Relaxed structures: Au3In with Ga on 3 of 6 In sites

The cell and atoms relaxed within their starting symmetry. The learned potential PET-MAD chose the sites of any additives.

The crystal (Au18Ga3In3), relaxed in r2SCAN:
24
Lattice="7.2144 0.0504 0.1015 3.3537 6.9969 -0.0743 0.7699 1.3437 8.7371" pbc="T T T"
Au 4.969 5.455 0.038
Au 1.925 3.036 0.376
Ga 6.559 2.593 1.058
Au 3.717 0.771 1.59
Au 0.954 0.677 1.916
Au 4.288 3.521 2.006
In 9.591 5.753 2.046
Au 6.784 5.011 2.254
Au 1.685 3.309 3.299
Au 5.797 1.342 3.367
Au 4.548 5.486 3.967
Ga 3.326 1.441 4.117
In 6.579 3.81 4.923
Au 8.999 5.907 4.904
Au 0.825 1.177 5.015
Au 3.12 3.519 5.813
Au 6.403 6.625 5.872
Au 5.28 1.607 6.164
In 3.739 6.086 6.906
Au 7.907 4.677 7.245
Au 7.732 1.908 7.948
Ga 3.296 1.987 7.927
Au 5.332 3.841 7.969
Au 8.781 7.108 8.498
